Relaxed point defects in Sr2SiO4 (Pnma)

Each is one defect in a periodic cell, named by the atoms that it adds and removes. Nearby atoms may have rearranged, and its site needn't be the most stable one. Unless it was free, the lattice is the bulk crystal's, which may come from another functional.

F in place of one O atom (FO63Si16Sr32, atomic moments summing to 0.5 μB), relaxed in r2SCAN:
112
Lattice="-7.0754 0 9.8179 -7.0754 0 -9.8179 -7.0754 -11.206 0" pbc="T T T"
O -9.38 -4.378 -9.137
O -11.946 -8.325 -8.325
Sr -14.137 -9.814 -8.053
Sr -10.63 -4.308 -6.812
O -8.665 -2.674 -6.705
O -8.454 -0.05 -6.46
O -8.411 -5.647 -6.308
F -12.935 -9.883 -5.998
Sr -13.029 -7.076 -5.83
Si -9.065 -1.402 -5.772
Sr -5.958 -1.359 -5.799
Si -9.035 -7.003 -5.653
O -10.649 -6.929 -5.617
O -10.669 -1.273 -5.605
O -12.91 -4.526 -5.523
Sr -15.138 -9.827 -4.314
O -10.588 -9.812 -4.314
O -8.307 -1.555 -4.316
O -10.579 -4.077 -4.223
O -8.392 -7.101 -4.141
Si -12.189 -4.219 -4.074
Sr -8.175 -4.161 -4.119
O -12.902 -8.444 -3.703
O -12.882 -11.177 -3.647
Si -12.015 -9.803 -3.562
O -12.842 -2.818 -3.543
O -12.577 -5.404 -3.024
O -5.497 -2.996 -3.047
Sr -10.591 -1.465 -3.021
Sr -10.63 -7.011 -2.93
Sr -3.553 -1.382 -2.928
Sr -14.116 -7.078 -1.96
Sr -7.089 -6.981 -1.912
Sr -7.041 -1.342 -1.94
O -16.089 -5.526 -1.665
O -9.001 -2.909 -1.717
O -16.251 -8.47 -1.584
O -9.17 -8.489 -1.613
O -16.269 -11.157 -1.529
O -9.189 -11.153 -1.516
O -9.287 -5.536 -1.428
Sr -18.77 -9.786 -0.838
Si -15.687 -9.801 -0.829
O -14.066 -9.811 -0.778
Si -8.637 -9.797 -0.82
O -7.019 -9.795 -0.784
Si -15.708 -4.217 -0.782
Si -8.635 -4.182 -0.78
Sr -11.739 -4.253 -0.715
Sr -4.665 -4.154 -0.707
O -11.87 -1.612 -0.715
O -11.879 -7.145 -0.627
O -7.038 -4.378 -0.613
O -14.114 -4.017 -0.612
O -4.797 -1.312 -0.62
Sr -11.651 -9.81 -0.411
O -16.345 -9.762 0.681
O -9.329 -9.747 0.691
O -7.112 -7.171 0.68
Sr -16.592 -7.051 0.679
O -14.21 -6.928 0.702
O -9.375 -3.967 0.68
O -7.131 -1.455 0.713
Sr -9.518 -1.326 0.7
O -14.177 -1.193 0.678
Si -12.601 -7.007 0.846
Sr -9.485 -6.954 0.792
Si -5.507 -7.008 0.769
Sr -2.397 -1.461 0.786
Si -12.575 -1.399 0.761
Si -5.522 -1.403 0.857
O -11.886 -0.057 1.391
O -12.007 -5.656 1.545
O -5.075 -5.692 1.613
O -4.953 -2.746 1.586
O -12.139 -8.316 1.704
O -12.183 -2.673 1.684
O -5.036 -0.083 1.684
Sr -14.187 -9.811 1.976
Sr -14.165 -4.25 1.966
Sr -7.096 -4.166 1.97
Sr -17.67 -9.805 2.97
Sr -10.628 -4.09 3.004
Sr -10.583 -9.795 3.078
O -8.689 -5.75 3.083
O -8.545 -0.127 3.284
O -8.399 -8.364 3.401
O -15.579 -8.314 3.36
O -8.392 -2.776 3.559
Si -9.053 -7.009 4.049
O -10.656 -7.182 4.203
Sr -13.047 -7.096 4.214
O -10.652 -1.508 4.214
Si -9.039 -1.404 4.163
Sr -5.978 -1.318 4.203
O -12.891 -9.827 4.31
O -12.913 -3.934 4.297
O -8.312 -6.803 5.505
O -10.509 -9.82 5.646
O -10.574 -4.354 5.59
Si -12.181 -4.203 5.749
Sr -8.174 -4.24 5.715
O -8.39 -1.229 5.665
Sr -15.264 -9.783 5.768
Si -12.123 -9.815 5.776
O -12.822 -5.595 6.313
O -12.647 -8.477 6.544
O -12.639 -11.133 6.578
Sr -10.586 -6.948 6.789
Sr -7.087 -1.425 7.901
O -9.272 -2.886 8.335
O -11.859 -6.896 9.108

F in place of one O atom (FO63Si16Sr32, charge +1), relaxed in HSE06:
112
Lattice="-7.0754 0 9.8179 -7.0754 0 -9.8179 -7.0754 -11.206 0" pbc="T T T"
O -9.367 -3.96 -9.202
O -12.128 -8.248 -7.951
Sr -14.171 -9.738 -7.875
Sr -10.649 -4.229 -6.857
O -8.589 -5.761 -6.783
O -8.552 -0.13 -6.74
O -8.543 -2.741 -6.371
Sr -5.949 -1.419 -5.759
Si -9.056 -1.319 -5.752
Sr -13.026 -6.997 -5.675
Si -9.052 -6.916 -5.735
O -10.654 -6.86 -5.564
O -10.657 -1.202 -5.6
O -12.911 -10.094 -5.477
O -12.921 -4.454 -5.536
O -8.306 -6.666 -4.287
O -10.578 -3.93 -4.313
O -8.315 -1.146 -4.29
Sr -15.256 -9.734 -4.174
O -10.598 -9.608 -4.173
Sr -8.203 -4.085 -4.191
Si -12.158 -4.173 -4.1
Si -12.196 -9.787 -4.023
O -12.87 -8.392 -3.501
O -12.842 -2.811 -3.502
O -5.762 -2.813 -3.538
O -12.434 -5.406 -3.083
O -12.553 -10.97 -2.961
Sr -10.577 -7.091 -2.98
Sr -10.596 -1.47 -3.012
Sr -3.526 -1.462 -2.997
Sr -14.113 -6.847 -1.963
Sr -7.049 -1.473 -1.963
O -15.923 -8.597 -1.873
Sr -7.044 -6.902 -1.944
O -8.91 -8.6 -1.831
O -9.028 -3.005 -1.839
O -9.325 -11.185 -1.391
O -16.401 -5.602 -1.407
O -9.291 -5.615 -1.403
O -9.197 -0.006 -1.436
Sr -18.87 -9.946 -0.76
Sr -11.597 -9.923 -0.754
Si -15.793 -9.804 -0.848
Si -8.613 -9.826 -0.813
Sr -11.722 -4.281 -0.781
Sr -4.639 -4.311 -0.807
Si -15.718 -4.225 -0.842
Si -8.641 -4.225 -0.843
O -14.124 -4.442 -0.69
O -7.036 -4.352 -0.705
O -7.04 -10.08 -0.612
F -14.139 -9.973 -0.613
O -11.829 -7.375 -0.637
O -4.764 -1.731 -0.632
O -11.839 -1.637 -0.645
O -16.424 -9.55 0.609
O -9.367 -9.533 0.623
O -14.19 -7.253 0.607
O -7.102 -7.132 0.639
O -9.353 -3.969 0.621
O -7.123 -1.404 0.593
O -14.183 -1.613 0.659
Si -12.59 -7.121 0.806
Si -5.497 -7.092 0.814
Sr -16.555 -6.958 0.806
Sr -9.477 -6.99 0.779
Si -12.583 -1.479 0.817
Sr -9.483 -1.434 0.826
Si -5.522 -1.448 0.804
Sr -2.396 -1.42 0.797
O -12.083 -5.668 1.357
O -4.946 -5.651 1.36
O -12.086 -0.052 1.441
O -4.958 -0.013 1.356
O -12.071 -2.667 1.799
O -12.121 -8.257 1.87
Sr -7.087 -4.192 1.903
Sr -14.161 -4.147 1.896
O -5.117 -2.614 1.861
Sr -14.159 -9.746 2.02
Sr -17.735 -9.846 3.045
Sr -10.624 -9.845 3.005
O -8.581 -5.757 3.041
Sr -10.634 -4.273 2.964
O -8.589 -0.118 3.08
O -8.547 -2.725 3.444
O -15.59 -8.358 3.527
O -8.5 -8.348 3.527
Sr -13.021 -6.991 4.137
Si -9.044 -6.91 4.087
Sr -5.953 -1.417 4.12
Si -9.068 -1.31 4.076
O -10.649 -6.85 4.245
O -10.669 -1.205 4.249
O -12.903 -10.058 4.285
O -12.911 -4.451 4.253
O -8.308 -6.649 5.537
O -10.574 -3.958 5.517
O -8.318 -1.128 5.534
O -10.583 -9.586 5.606
Sr -8.199 -4.05 5.645
Si -12.18 -9.786 5.742
Sr -15.273 -9.709 5.701
Si -12.16 -4.183 5.697
O -12.863 -8.414 6.313
O -12.524 -11.018 6.743
O -12.469 -5.42 6.703
Sr -10.582 -7.091 6.824
Sr -7.062 -1.351 7.889
O -8.982 -2.99 7.981
O -11.832 -7.362 9.181

F in place of one O atom (FO63Si16Sr32, charge -1), relaxed in HSE06:
112
Lattice="-7.0754 0 9.8179 -7.0754 0 -9.8179 -7.0754 -11.206 0" pbc="T T T"
O -12.026 -8.336 -8.175
Sr -14.153 -9.795 -7.993
Sr -10.612 -4.269 -6.837
O -8.622 -0.07 -6.674
O -8.435 -5.626 -6.469
O -8.557 -2.722 -6.484
Si -9.079 -1.351 -5.777
Si -9.009 -6.914 -5.676
Sr -12.997 -6.843 -5.691
O -10.619 -6.84 -5.674
Sr -5.885 -1.42 -5.745
O -12.861 -10.065 -5.552
O -10.679 -1.328 -5.572
Sr -15.248 -9.747 -4.577
O -10.49 -9.499 -4.312
O -15.429 -7.096 -4.303
O -8.308 -1.217 -4.328
O -8.331 -6.861 -4.177
O -10.542 -4.2 -4.247
Sr -8.167 -4.076 -4.209
Si -12.082 -9.74 -4.123
Si -12.143 -4.148 -4.071
O -12.691 -8.318 -3.629
O -5.785 -2.819 -3.532
O -12.695 -5.458 -3.273
O -12.588 -2.808 -3.269
O -12.315 -10.972 -3.099
Sr -10.613 -7.027 -3.016
Sr -3.534 -1.533 -2.954
Sr -10.536 -1.331 -2.92
F -14.567 -9.814 -2.429
Sr -14.21 -7.229 -2.007
Sr -7.116 -1.183 -2.039
Sr -7.044 -6.895 -1.893
O -16.073 -5.443 -1.874
O -8.939 -2.969 -1.845
O -9.169 -11.149 -1.655
O -9.013 -8.491 -1.69
O -9.34 -5.568 -1.416
O -16.411 -11.189 -1.228
O -16.396 -8.48 -1.19
Si -8.602 -9.837 -0.879
Sr -11.743 -4.21 -0.858
Sr -11.809 -9.958 -0.805
Si -15.713 -4.258 -0.819
Si -8.637 -4.207 -0.835
O -4.916 -1.404 -0.755
O -6.998 -9.951 -0.695
O -11.94 -7.407 -0.722
Sr -4.655 -4.301 -0.701
O -14.118 -4.042 -0.677
Sr -18.648 -9.834 -0.579
Si -15.605 -9.85 -0.58
O -7.049 -4.456 -0.646
O -11.867 -1.643 -0.571
O -9.408 -9.786 0.565
Sr -9.526 -7.123 0.639
O -14.19 -6.841 0.647
O -16.436 -4.565 0.63
O -9.368 -3.934 0.61
O -7.149 -7.237 0.674
Si -12.597 -7.047 0.748
O -14.223 -1.385 0.73
Sr -2.445 -1.364 0.734
O -7.11 -1.586 0.793
Si -5.507 -1.457 0.772
Sr -16.546 -7.144 0.907
Si -5.558 -7.036 0.867
Si -12.616 -1.448 0.878
Sr -9.499 -1.397 0.853
O -16.423 -9.872 0.957
O -11.886 -5.662 1.25
O -4.816 -2.755 1.473
O -12.049 -0.066 1.526
O -4.982 -0.083 1.481
O -5.195 -5.698 1.715
O -12.191 -8.242 1.774
Sr -14.147 -4.283 1.878
Sr -7.109 -4.048 1.925
O -12.183 -2.668 1.863
Sr -14.159 -9.857 2.078
Sr -10.689 -9.828 2.93
Sr -10.62 -4.287 2.935
Sr -17.653 -9.874 3.05
O -8.665 -8.284 3.182
O -8.442 -5.635 3.349
O -8.684 -2.67 3.255
O -15.521 -8.268 3.436
O -8.3 -0.068 3.635
Si -9.074 -6.963 4.045
Sr -13.034 -7.034 4.187
O -10.669 -6.81 4.207
O -12.872 -4.444 4.238
Si -9.028 -1.408 4.207
O -12.825 -9.847 4.271
O -5.83 -4.11 4.285
O -10.613 -1.13 4.302
Sr -5.98 -1.354 4.371
O -10.571 -3.934 5.532
Sr -15.241 -9.682 5.739
O -10.545 -9.673 5.673
Sr -8.217 -4.284 5.691
Si -12.157 -4.18 5.699
O -8.321 -1.683 5.672
Si -12.152 -9.772 5.766
O -12.768 -8.426 6.45
O -12.647 -11.107 6.554
O -12.484 -5.437 6.67
Sr -10.569 -7.125 6.909
Sr -7.067 -1.442 7.971
O -9.317 -2.867 8.481
O -11.866 -6.929 9.234

F in place of one O atom (FO63Si16Sr32, atomic moments summing to 0.5 μB), relaxed in HSE06:
112
Lattice="-7.0754 0 9.8179 -7.0754 0 -9.8179 -7.0754 -11.206 0" pbc="T T T"
O -9.379 -3.852 -9.183
O -12.229 -8.223 -7.976
Sr -14.157 -9.87 -7.89
Sr -10.644 -4.1 -6.853
O -8.765 -5.777 -6.717
O -8.702 -0.162 -6.701
O -8.364 -2.78 -6.318
Sr -13.024 -7.141 -5.651
Si -9.058 -7.025 -5.722
Sr -5.966 -1.517 -5.692
Si -9.055 -1.417 -5.731
O -12.906 -4.557 -5.558
O -10.652 -1.628 -5.62
O -12.91 -10.114 -5.5
O -10.641 -7.256 -5.52
O -8.301 -6.759 -4.281
O -10.574 -4.327 -4.255
O -8.343 -1.171 -4.264
O -10.557 -10.002 -4.243
Sr -15.28 -9.817 -4.149
Si -12.181 -4.295 -4.102
Sr -8.198 -4.206 -4.134
Si -12.156 -9.895 -4.048
O -12.762 -2.869 -3.552
O -12.661 -8.457 -3.458
O -5.638 -2.857 -3.524
O -12.626 -5.454 -3.058
O -12.617 -11.046 -2.997
Sr -10.574 -6.935 -2.971
Sr -10.648 -1.423 -3.021
Sr -3.523 -1.369 -2.993
Sr -7.065 -1.479 -1.961
O -16.1 -8.59 -1.896
O -9.12 -8.569 -1.85
Sr -7.038 -7.066 -1.906
Sr -14.114 -7.004 -1.902
O -9.113 -2.96 -1.855
O -16.704 -11.168 -1.355
O -9.163 -11.158 -1.388
O -16.25 -5.567 -1.359
O -9.12 -5.556 -1.394
Si -15.759 -9.875 -0.95
Sr -18.819 -9.843 -0.802
Sr -11.618 -9.771 -0.801
Si -8.619 -9.724 -0.822
Sr -11.735 -4.226 -0.765
Sr -4.659 -4.204 -0.782
Si -15.719 -4.118 -0.816
Si -8.622 -4.109 -0.819
O -7.023 -9.622 -0.666
O -14.115 -4.025 -0.667
O -11.808 -7.198 -0.595
O -7.023 -3.989 -0.635
O -11.923 -1.726 -0.615
O -4.768 -1.665 -0.633
F -13.873 -9.152 -0.444
O -16.295 -9.531 0.586
O -9.36 -9.489 0.633
O -9.373 -3.89 0.633
O -7.097 -1.012 0.562
O -7.073 -6.777 0.669
O -14.143 -6.665 0.706
O -14.199 -1.125 0.674
Sr -16.522 -6.954 0.786
Si -5.479 -6.992 0.83
Sr -9.473 -6.862 0.796
Si -12.615 -1.393 0.835
Sr -9.513 -1.282 0.781
Si -5.525 -1.338 0.79
Sr -2.427 -1.276 0.793
Si -12.56 -6.946 0.854
O -11.875 -11.19 1.368
O -11.861 -5.586 1.439
O -4.804 -5.613 1.395
O -11.891 -0.029 1.396
O -5.284 -2.567 1.826
O -12.247 -8.181 1.862
Sr -14.179 -4.298 1.934
Sr -7.091 -4.309 1.934
O -12.318 -2.609 1.869
Sr -14.153 -9.868 1.952
Sr -17.702 -9.75 3.007
Sr -10.622 -9.718 2.994
Sr -10.635 -4.106 2.995
O -8.755 -5.774 3.093
O -8.71 -0.182 3.096
O -15.459 -8.386 3.487
O -8.355 -8.37 3.493
O -8.366 -2.786 3.499
Si -9.046 -7.014 4.098
Sr -5.975 -1.499 4.126
Si -9.054 -1.422 4.085
Sr -13.017 -7.126 4.151
O -10.648 -1.629 4.23
O -12.925 -10.093 4.265
O -10.629 -7.258 4.294
O -12.923 -4.548 4.296
O -8.298 -6.735 5.54
O -8.334 -1.161 5.542
O -10.583 -10.004 5.553
O -10.571 -4.364 5.567
Si -12.18 -9.905 5.727
Sr -15.273 -9.819 5.699
Si -12.173 -4.299 5.743
Sr -8.199 -4.189 5.686
O -12.696 -8.474 6.327
O -12.696 -11.084 6.718
O -12.625 -5.454 6.793
Sr -10.577 -6.975 6.85
O -9.124 -2.977 7.949
Sr -7.073 -1.479 7.903
O -11.826 -7.284 9.199

One interstitial H atom (HO64Si16Sr32, charge +1), loosely relaxed in r2SCAN:
113
Lattice="-7.0754 0 9.8179 -7.0754 0 -9.8179 -7.0754 -11.206 0" pbc="T T T"
O -11.936 -8.381 -8.422
Sr -14.152 -9.769 -7.885
Sr -10.638 -4.269 -6.86
O -8.739 -2.625 -6.742
O -8.392 -5.639 -6.366
O -8.375 -0.028 -6.29
Si -9.045 -7.024 -5.776
Sr -13.037 -6.929 -5.735
Si -9.054 -1.407 -5.714
O -10.647 -6.886 -5.624
Sr -5.959 -1.302 -5.649
O -12.9 -9.526 -5.518
O -10.645 -1.208 -5.518
O -8.32 -7.273 -4.315
O -15.41 -7.242 -4.271
O -10.551 -4.164 -4.29
O -8.302 -1.698 -4.272
O -10.562 -9.707 -4.202
Sr -8.18 -4.268 -4.176
Sr -15.235 -9.829 -4.143
Si -12.17 -9.743 -4.053
Si -12.154 -4.135 -4.117
O -12.74 -5.561 -3.563
O -12.74 -11.158 -3.452
O -12.576 -2.953 -3.08
O -5.478 -2.981 -3.082
O -12.637 -8.553 -3.042
Sr -10.584 -7.01 -3.019
Sr -10.57 -1.365 -2.965
Sr -3.508 -1.422 -2.973
Sr -14.136 -6.878 -2.044
O -15.938 -11.023 -1.863
Sr -7.064 -6.983 -1.945
O -9.05 -5.434 -1.876
Sr -7.045 -1.525 -1.936
O -9.084 -11.059 -1.818
O -16.204 -5.442 -1.848
O -9.198 -8.452 -1.41
O -16.37 -8.435 -1.359
O -9.271 -2.833 -1.364
Si -8.62 -9.867 -0.813
Si -15.747 -9.831 -0.802
Sr -11.657 -9.805 -0.824
Sr -18.824 -9.742 -0.793
Si -15.715 -4.274 -0.827
Si -8.648 -4.256 -0.832
Sr -11.718 -4.153 -0.82
Sr -4.642 -4.183 -0.795
O -7.017 -9.892 -0.656
O -4.791 -6.745 -0.652
O -14.105 -4.364 -0.68
O -7.038 -4.171 -0.682
O -11.828 -6.704 -0.648
O -11.845 -1.102 -0.634
O -4.788 -1.127 -0.646
O -14.129 -9.552 -0.526
H -14.128 -8.479 -0.045
O -14.154 -7.373 0.489
O -16.456 -10.159 0.632
O -9.361 -10.086 0.644
O -7.121 -7.165 0.624
O -16.445 -4.508 0.635
O -9.37 -4.544 0.625
O -14.174 -1.597 0.651
O -7.119 -1.417 0.666
Sr -16.624 -7.062 0.785
Sr -9.476 -7.123 0.771
Si -12.556 -7.033 0.78
Si -5.527 -7.003 0.801
Sr -9.517 -1.507 0.803
Sr -2.427 -1.48 0.775
Si -12.576 -1.402 0.818
Si -5.508 -1.382 0.817
O -11.896 -8.409 1.351
O -11.9 -2.799 1.361
O -4.896 -2.796 1.369
O -12.397 -5.82 1.826
O -5.169 -5.772 1.798
O -5.086 -0.185 1.832
Sr -14.175 -4.067 1.925
Sr -7.098 -4.137 1.919
O -12.235 -0.195 1.851
Sr -14.157 -9.882 2.043
Sr -10.644 -4.313 2.948
Sr -17.707 -9.868 3.009
Sr -10.603 -9.86 3.003
O -15.735 -8.242 3.032
O -8.637 -8.252 3.103
O -8.728 -2.64 3.091
O -8.389 -5.633 3.485
O -8.392 -0.031 3.563
Si -9.045 -7.014 4.072
Sr -13.058 -6.941 4.13
Si -9.062 -1.421 4.115
O -10.653 -6.891 4.181
Sr -5.948 -1.33 4.174
O -12.883 -9.538 4.263
O -12.91 -3.898 4.252
O -5.83 -3.886 4.253
O -10.654 -1.225 4.291
O -10.553 -4.201 5.512
O -10.557 -9.729 5.63
Sr -8.187 -4.233 5.648
O -8.319 -1.698 5.561
Sr -15.261 -9.839 5.747
Si -12.169 -9.752 5.737
Si -12.156 -4.163 5.697
O -12.749 -11.166 6.322
O -12.761 -5.576 6.269
O -12.655 -8.554 6.724
Sr -10.616 -7.016 6.802
Sr -7.05 -1.399 7.893
O -9.188 -2.838 8.436

One interstitial H atom (HO64Si16Sr32, charge -1), relaxed in r2SCAN:
113
Lattice="-7.0754 0 9.8179 -7.0754 0 -9.8179 -7.0754 -11.206 0" pbc="T T T"
O -9.341 -4.122 -9.048
O -12.132 -8.264 -8.111
Sr -14.134 -9.873 -7.895
Sr -10.608 -4.19 -6.777
O -8.653 -0.141 -6.632
O -8.401 -2.78 -6.432
O -8.457 -5.668 -6.33
Si -9.061 -1.45 -5.761
Sr -13.041 -7.093 -5.734
Si -9.062 -7.064 -5.736
O -10.67 -1.617 -5.661
Sr -5.959 -1.565 -5.707
O -12.861 -10.146 -5.605
O -10.665 -6.934 -5.567
O -12.87 -4.543 -5.538
O -8.31 -7.297 -4.284
O -8.331 -1.316 -4.284
Sr -15.262 -9.916 -4.162
O -10.579 -9.745 -4.225
O -10.553 -4.191 -4.174
Sr -8.168 -4.232 -4.167
Si -12.187 -9.853 -4.128
Si -12.167 -4.279 -4.077
O -12.833 -8.444 -3.593
O -12.783 -2.877 -3.501
O -5.669 -2.921 -3.428
O -12.648 -11.034 -3.107
Sr -10.64 -1.418 -3.099
Sr -10.616 -7.077 -3.02
O -12.591 -5.466 -3.05
Sr -3.542 -1.401 -2.928
Sr -14.16 -7.043 -1.952
Sr -7.015 -1.467 -1.967
Sr -7.078 -7.108 -1.932
O -16.105 -11.098 -1.697
O -16.302 -8.465 -1.682
O -9.128 -2.879 -1.729
O -9.263 -8.452 -1.551
O -9.104 -5.532 -1.589
O -9.182 -11.101 -1.474
O -16.215 -5.547 -1.422
Si -15.691 -9.744 -0.883
Si -8.603 -4.158 -0.863
Sr -18.816 -9.677 -0.84
Si -8.658 -9.731 -0.761
Sr -11.745 -4.243 -0.843
Sr -11.721 -9.803 -0.737
O -14.096 -9.559 -0.703
O -7.046 -9.605 -0.719
O -11.902 -7.186 -0.687
Si -15.72 -4.164 -0.724
O -6.996 -4.076 -0.697
O -14.113 -4.017 -0.674
O -11.907 -1.645 -0.728
Sr -4.614 -4.148 -0.646
O -4.804 -1.538 -0.627
Sr -9.548 -1.328 0.363
O -16.446 -9.805 0.578
O -9.356 -4.072 0.598
O -14.232 -1.137 0.586
O -9.336 -9.693 0.741
Sr -9.521 -6.882 0.73
O -7.118 -6.843 0.71
O -14.191 -6.748 0.691
Si -12.636 -1.363 0.737
O -7.144 -1.175 0.663
Sr -16.567 -7.033 0.79
Si -12.591 -6.968 0.796
Si -5.51 -6.968 0.825
Si -5.547 -1.375 0.837
Sr -2.437 -1.313 0.797
O -19.041 -11.186 1.28
O -11.887 -5.617 1.402
O -4.889 -5.618 1.496
O -4.894 -0.03 1.504
O -12.206 -8.25 1.717
O -5.158 -2.688 1.715
O -12.317 -2.596 1.738
Sr -14.183 -9.884 1.932
Sr -14.123 -4.312 1.947
Sr -7.116 -4.276 1.965
H -9.751 -1.608 2.51
Sr -17.656 -9.978 2.927
Sr -10.564 -3.974 2.899
Sr -10.616 -9.722 3.002
O -15.739 -8.273 3.068
O -8.798 -5.808 3.063
O -8.333 -8.389 3.541
O -8.395 -0.025 3.566
O -8.247 -2.869 3.674
Si -9.09 -1.466 4.045
Si -9.059 -7.026 4.106
Sr -13.028 -7.1 4.185
O -12.787 -4.286 4.155
Sr -6.065 -1.457 4.203
O -12.897 -9.742 4.273
O -10.642 -7.318 4.307
O -10.693 -1.535 4.469
O -8.327 -6.7 5.547
O -10.561 -10.125 5.564
Sr -15.273 -9.978 5.723
Si -12.148 -9.863 5.734
O -10.58 -4.403 5.709
Si -12.187 -4.283 5.683
O -8.419 -1.384 5.674
Sr -8.191 -4.128 5.777
O -12.856 -5.583 6.416
O -12.795 -11.151 6.502
O -12.498 -8.526 6.589
Sr -10.597 -6.86 6.845
Sr -7.131 -1.474 7.868
O -9.266 -2.904 8.275
O -11.875 -7.085 9.161

One interstitial K atom (KO64Si16Sr32, charge +1), loosely relaxed in r2SCAN:
113
Lattice="-7.0754 0 9.8179 -7.0754 0 -9.8179 -7.0754 -11.206 0" pbc="T T T"
O -11.973 -8.403 -8.306
Sr -14.223 -9.7 -7.877
Sr -10.593 -4.299 -6.862
O -8.692 -2.613 -6.721
O -15.464 -11.186 -6.333
O -8.356 -5.606 -6.284
Si -9.068 -1.357 -5.766
Sr -6.008 -1.332 -5.754
Si -9.086 -6.96 -5.726
Sr -13.051 -6.851 -5.748
O -10.67 -1.13 -5.651
O -12.956 -9.447 -5.507
O -10.669 -6.7 -5.517
O -8.315 -7.307 -4.31
O -15.37 -7.158 -4.318
O -10.598 -3.942 -4.321
O -8.355 -1.586 -4.298
O -10.628 -9.624 -4.194
Si -12.186 -4.142 -4.151
Sr -15.275 -9.758 -4.133
Si -12.234 -9.745 -4.053
Sr -8.249 -4.147 -4.085
O -5.682 -0.005 -3.56
O -12.657 -5.555 -3.475
O -12.72 -2.926 -3.204
Sr -10.614 -1.419 -3.061
O -12.755 -8.651 -2.957
Sr -10.638 -7.143 -3.009
O -5.581 -2.975 -3.012
Sr -3.563 -1.46 -2.97
Sr -7.099 -1.375 -2.018
Sr -7.089 -7.023 -1.886
Sr -14.144 -6.895 -1.944
O -9.176 -5.605 -1.925
O -16.213 -11.077 -1.795
O -9.145 -11.093 -1.822
O -16.28 -5.489 -1.838
O -9.019 -3.04 -1.747
O -16.074 -8.449 -1.484
O -9.246 -8.498 -1.386
Si -8.627 -4.422 -0.962
Sr -11.8 -4.255 -0.941
Si -15.743 -9.88 -0.802
Si -8.704 -9.92 -0.786
Sr -11.795 -9.776 -0.781
O -14.151 -4.391 -0.77
Si -15.767 -4.311 -0.836
Sr -4.698 -4.329 -0.825
Sr -18.891 -9.867 -0.725
O -11.873 -6.728 -0.667
O -7.052 -4.684 -0.721
O -12.04 -1.209 -0.706
O -7.098 -9.954 -0.628
O -4.688 -1.038 -0.605
O -14.196 -10.155 -0.354
K -9.902 -1.974 0.344
O -6.915 -2.102 0.365
O -9.429 -4.522 0.483
O -16.596 -9.958 0.617
O -16.431 -4.568 0.643
O -14.292 -1.669 0.612
O -9.461 -10.139 0.663
O -7.137 -7.259 0.72
O -14.152 -7.173 0.693
Sr -16.62 -7.141 0.734
Sr -9.521 -7.097 0.771
Si -5.538 -7.063 0.84
Si -12.547 -6.947 0.806
Si -5.435 -1.537 0.753
Sr -2.44 -1.54 0.756
Si -12.713 -1.439 0.793
O -11.858 -8.336 1.378
O -12.083 -2.821 1.411
O -4.628 -2.788 1.377
Sr -8.036 -0.489 1.51
O -5.166 -5.763 1.744
O -12.207 -5.737 1.819
Sr -7.128 -4.221 1.838
O -12.366 -0.184 1.772
Sr -14.198 -4.155 1.895
O -5.616 -0.312 1.853
Sr -13.994 -9.177 2.159
Sr -17.805 -9.868 3.023
Sr -10.636 -9.918 2.99
O -15.951 -8.165 3.02
Sr -10.646 -4.173 2.957
O -8.609 -2.41 2.993
O -8.81 -8.214 3.103
O -8.461 -5.573 3.421
O -15.464 -11.097 3.734
Si -9.1 -6.939 4.07
O -5.875 -4.025 4.209
Sr -5.981 -1.419 4.241
Si -9.075 -1.348 4.159
O -10.672 -1.182 4.228
O -12.874 -9.363 4.278
Sr -13.04 -6.714 4.255
O -10.675 -6.719 4.323
O -12.936 -3.957 4.326
O -10.563 -3.943 5.532
O -10.58 -9.677 5.603
O -8.368 -1.736 5.576
Si -12.192 -9.712 5.737
Sr -8.226 -4.273 5.744
Si -12.15 -4.12 5.77
Sr -15.299 -9.785 5.865
O -12.777 -11.156 6.242
O -12.605 -5.562 6.405
O -12.668 -8.591 6.806
Sr -10.598 -7.131 6.843
Sr -7.135 -1.414 7.877
O -9.249 -2.889 8.411
O -11.855 -6.916 9.199
